Relaxed surfaces of V5Si2B (I4/mcm)

Miller indices refer to the conventional cell with roughly a = 9.2 Å, c = 4.5 Å. A slab's termination, or an adsorbate's site, needn't be the most stable one. Unless it was free, the lattice is the bulk crystal's, which may come from another functional.

A (112) slab (10 B, 20 Si and 50 V atoms, net moment 9.1 μB), relaxed in r2SCAN with the first 30 atoms held:
80
Lattice="6.8972 0 0 0 13.0488 0 0 0 24.9057" pbc="T T F"
B 6.534 0 10.803
Si 3.086 1.075 10.803
Si 3.086 5.45 10.803
B 6.534 6.524 10.803
V 4.472 7.412 11.278
V 4.472 12.161 11.278
Si 5.155 9.787 11.512
V 5.332 1.797 11.573
V 5.332 4.727 11.573
V 2.723 3.262 11.861
V 2.723 9.787 11.861
V 0.114 8.322 12.149
V 0.114 11.252 12.149
Si 0.291 3.262 12.209
V 0.975 0.888 12.444
V 0.975 5.636 12.444
B 5.809 0 12.919
B 5.809 6.524 12.919
Si 2.36 7.599 12.919
Si 2.36 11.974 12.919
V 3.746 0.888 13.394
V 3.746 5.636 13.394
Si 4.43 3.262 13.628
V 4.606 8.322 13.689
V 4.606 11.252 13.689
V 1.998 3.262 13.977
V 1.998 9.787 13.977
V 6.286 1.797 14.265
V 6.286 4.727 14.265
Si 6.463 9.787 14.325
V 6.764 1.816 7.549
V 4.442 3.262 7.457
V 6.764 4.709 7.549
V 4.171 9.787 7.468
Si 6.596 9.787 7.521
Si 1.826 3.262 7.697
V 1.522 8.257 8.058
V 1.522 11.316 8.058
V 2.366 0.938 8.336
V 2.366 5.587 8.336
Si 3.781 7.552 8.655
Si 3.781 12.021 8.655
B 0.333 0.019 8.903
B 0.333 6.506 8.903
V 5.174 0.906 9.204
V 5.174 5.618 9.204
V 5.997 8.245 9.418
V 5.997 11.328 9.418
Si 5.852 3.262 9.461
V 3.438 3.262 9.586
V 3.439 9.787 9.614
V 0.846 1.82 10.07
V 0.846 4.705 10.07
Si 0.957 9.787 10.099
V 1.702 7.429 10.374
V 1.702 12.144 10.374
V 0.241 7.404 14.543
V 0.241 12.169 14.543
B 5.072 0.026 15
B 5.072 6.499 15
Si 1.649 1.089 15.061
Si 1.649 5.435 15.061
V 3.045 7.46 15.512
V 3.045 12.113 15.512
Si 3.764 9.787 15.746
V 3.903 1.854 15.756
V 3.903 4.671 15.756
V 1.185 9.787 16.223
V 1.317 3.262 16.305
V 5.628 8.246 16.304
V 5.628 11.327 16.304
Si 5.777 3.262 16.484
V 6.417 0.901 16.579
V 6.417 5.623 16.579
B 4.476 0.037 16.736
B 4.476 6.487 16.736
Si 0.984 7.52 17.045
Si 0.984 12.053 17.045
V 2.442 1.023 17.507
V 2.442 5.501 17.507
